Relaxed structures: Cmcm V2B3(010) on Fm-3m Cu(110)

5 cells of V2B3(010) on 5 of Cu(110), with [101] along [1-1-2]; the film is strained by +4.2% and −3.6% in the plane and −0.1% along its normal. The learned potential PET-MAD placed the film on the substrate, for up to three pairs of terminations. DFT then relaxed up to 6 Å on each side of the interface, with the rest of the substrate held and the rest of the film rigid, and the same atoms of each slab alone.

The interface (60 B, 50 Cu and 40 V atoms), relaxed in r2SCAN+rVV10:
150
Lattice="2.5239 3.5694 0 -7.5718 7.1388 0 0 0 43.2" pbc="T T F"
Cu -1.258 1.783 6.979
Cu -3.782 5.352 6.979
Cu -1.258 5.352 6.979
Cu -6.306 8.921 6.979
Cu -3.782 8.922 6.979
Cu -2.52 3.568 8.114
Cu 0.004 3.568 8.114
Cu -7.568 7.137 8.114
Cu -5.044 7.137 8.114
Cu -2.52 7.137 8.114
Cu -1.257 1.785 9.412
Cu -3.781 5.354 9.412
Cu -1.257 5.354 9.412
Cu -6.305 8.924 9.412
Cu -3.781 8.924 9.412
Cu -2.523 3.569 10.647
Cu 0.001 3.569 10.647
Cu -7.57 7.139 10.647
Cu -5.046 7.139 10.647
Cu -2.523 7.139 10.647
Cu -1.262 1.785 11.885
Cu 1.262 1.785 11.885
Cu -3.786 5.354 11.885
Cu -1.262 5.354 11.885
Cu -3.786 8.924 11.885
Cu -2.552 3.54 13.113
Cu 0.024 3.594 13.115
Cu -5.047 7.144 13.11
Cu -2.569 7.082 13.172
Cu -7.528 7.196 13.167
Cu -3.876 5.228 14.348
Cu -1.241 1.876 14.389
Cu 1.351 1.915 14.359
Cu -1.294 5.25 14.39
Cu -3.779 8.938 14.519
Cu -5.036 7.16 15.508
Cu -2.678 3.482 15.629
Cu 0.131 3.638 15.638
Cu 0.142 0.371 15.723
Cu -2.677 6.748 15.737
Cu -4.275 4.991 16.794
Cu -5.843 9.283 16.832
Cu -1.231 2.061 16.956
Cu -1.34 5.043 16.963
Cu -5.989 6.436 17.538
Cu -4.095 7.872 17.595
Cu -2.88 3.357 18.197
Cu 0.296 3.743 18.203
Cu 0.404 1.039 18.343
Cu -2.998 6.046 18.352
V -1.099 2.15 19.816
V -4.598 4.343 19.78
V -1.488 4.933 19.817
V -5.081 7.103 19.812
V -5.559 9.871 19.774
B 0.692 1.016 20.434
B -2.837 3.202 20.416
B 0.253 3.878 20.416
B -3.28 6.061 20.439
B -3.82 8.89 20.455
B 0.473 2.456 21.339
B -3.059 4.622 21.342
B -0.031 5.325 21.355
B -6.606 6.743 21.354
B -3.555 7.471 21.356
V -1.293 3.539 22.237
V 1.732 4.248 22.225
V -4.827 5.685 22.247
V -1.795 6.4 22.226
V -5.333 8.531 22.245
B 0.472 2.466 23.077
B -3.058 4.611 23.078
B -0.031 5.324 23.079
B -6.599 6.75 23.083
B -3.561 7.465 23.084
B 0.723 1.04 23.955
B -2.806 3.183 23.954
B 0.22 3.894 23.954
B -3.31 6.037 23.956
B -3.818 8.893 23.956
V -1.041 2.111 24.808
V 1.988 2.825 24.808
V -1.546 4.967 24.808
V -5.079 7.108 24.808
V -2.05 7.822 24.808
B 0.726 1.04 25.674
B -2.808 3.182 25.674
B 0.221 3.895 25.674
B -3.312 6.037 25.674
B -3.817 8.893 25.674
B 0.473 2.467 26.621
B -3.061 4.609 26.621
B -0.032 5.323 26.621
B -6.594 6.75 26.621
B -3.565 7.464 26.621
V -1.293 3.538 27.265
V 1.735 4.252 27.265
V -4.827 5.68 27.265
V -1.798 6.394 27.265
V -5.332 8.535 27.265
V 0.472 2.467 28.923
V -3.062 4.609 28.923
V -0.033 5.323 28.923
V -6.595 6.75 28.923
V -3.566 7.464 28.923
B -1.295 3.538 29.567
B 1.734 4.252 29.567
B -4.829 5.679 29.567
B -1.8 6.393 29.567
B -5.333 8.535 29.567
B -1.041 2.111 30.514
B 1.988 2.825 30.514
B -1.546 4.966 30.514
B -5.079 7.108 30.514
B -2.05 7.822 30.514
V 0.725 1.04 31.381
V -2.809 3.182 31.381
V 0.22 3.896 31.381
V -3.313 6.037 31.381
V -3.818 8.893 31.381
B -1.041 2.112 32.235
B 1.988 2.826 32.235
B -1.546 4.967 32.235
B -5.079 7.109 32.235
B -2.051 7.823 32.235
B -1.294 3.539 33.102
B 1.735 4.253 33.102
B -4.827 5.681 33.102
B -1.799 6.395 33.102
B -5.332 8.537 33.102
V 0.473 2.468 33.92
V -3.061 4.61 33.92
V -0.032 5.324 33.92
V -6.594 6.751 33.92
V -3.566 7.465 33.92
B -1.295 3.539 34.827
B 1.733 4.253 34.827
B -4.829 5.68 34.827
B -1.8 6.394 34.827
B -5.334 8.536 34.827
B -1.045 2.108 35.803
B 1.984 2.822 35.803
B -1.549 4.964 35.803
B -5.083 7.106 35.803
B -2.054 7.819 35.803
V 0.721 1.039 36.296
V -2.812 3.181 36.296
V 0.217 3.895 36.296
V -3.317 6.036 36.296
V -3.822 8.892 36.296

The strained slab of Cmcm V2B3(010) alone (60 B and 40 V atoms), relaxed in r2SCAN+rVV10:
100
Lattice="2.5239 3.5694 0 -7.5718 7.1388 0 0 0 30.24" pbc="T T F"
V -1.039 2.112 6.869
V 1.989 2.826 6.869
V -1.544 4.967 6.869
V -5.078 7.109 6.869
V -2.049 7.823 6.869
B 0.727 1.041 7.423
B -2.806 3.182 7.423
B 0.222 3.896 7.423
B -3.311 6.038 7.423
B -3.816 8.893 7.423
B 0.475 2.469 8.363
B -3.059 4.61 8.363
B -0.03 5.324 8.363
B -6.592 6.752 8.363
B -3.563 7.466 8.363
V -1.292 3.54 9.266
V 1.737 4.253 9.266
V -4.825 5.681 9.266
V -1.797 6.395 9.266
V -5.33 8.537 9.266
B 0.475 2.469 10.103
B -3.058 4.61 10.103
B -0.03 5.324 10.103
B -6.592 6.752 10.103
B -3.563 7.466 10.103
B 0.727 1.041 10.976
B -2.806 3.183 10.976
B 0.223 3.896 10.976
B -3.311 6.038 10.976
B -3.816 8.894 10.976
V -1.039 2.112 11.83
V 1.99 2.826 11.83
V -1.544 4.967 11.83
V -5.078 7.109 11.83
V -2.049 7.823 11.83
B 0.728 1.041 12.697
B -2.806 3.182 12.697
B 0.223 3.896 12.697
B -3.311 6.038 12.697
B -3.815 8.893 12.697
B 0.475 2.468 13.644
B -3.059 4.61 13.644
B -0.03 5.323 13.644
B -6.592 6.751 13.644
B -3.564 7.465 13.644
V -1.292 3.539 14.288
V 1.737 4.253 14.288
V -4.825 5.681 14.288
V -1.797 6.395 14.288
V -5.33 8.536 14.288
V 0.474 2.468 15.946
V -3.06 4.61 15.946
V -0.031 5.324 15.946
V -6.593 6.751 15.946
V -3.565 7.465 15.946
B -1.293 3.539 16.59
B 1.735 4.252 16.59
B -4.827 5.68 16.59
B -1.798 6.394 16.59
B -5.332 8.536 16.59
B -1.039 2.112 17.537
B 1.989 2.825 17.537
B -1.544 4.967 17.537
B -5.077 7.109 17.537
B -2.049 7.823 17.537
V 0.727 1.041 18.404
V -2.807 3.183 18.404
V 0.222 3.897 18.404
V -3.312 6.038 18.404
V -3.816 8.894 18.404
B -1.04 2.113 19.258
B 1.989 2.826 19.258
B -1.544 4.968 19.258
B -5.078 7.11 19.258
B -2.049 7.824 19.258
B -1.292 3.54 20.125
B 1.737 4.254 20.125
B -4.826 5.682 20.125
B -1.797 6.396 20.125
B -5.33 8.537 20.125
V 0.474 2.469 20.943
V -3.059 4.611 20.943
V -0.03 5.324 20.943
V -6.593 6.752 20.943
V -3.564 7.466 20.943
B -1.294 3.54 21.85
B 1.735 4.254 21.85
B -4.827 5.681 21.85
B -1.798 6.395 21.85
B -5.332 8.537 21.85
B -1.043 2.109 22.826
B 1.986 2.823 22.826
B -1.548 4.965 22.826
B -5.081 7.106 22.826
B -2.053 7.82 22.826
V 0.723 1.04 23.319
V -2.81 3.182 23.319
V 0.218 3.896 23.319
V -3.315 6.037 23.319
V -3.82 8.893 23.319
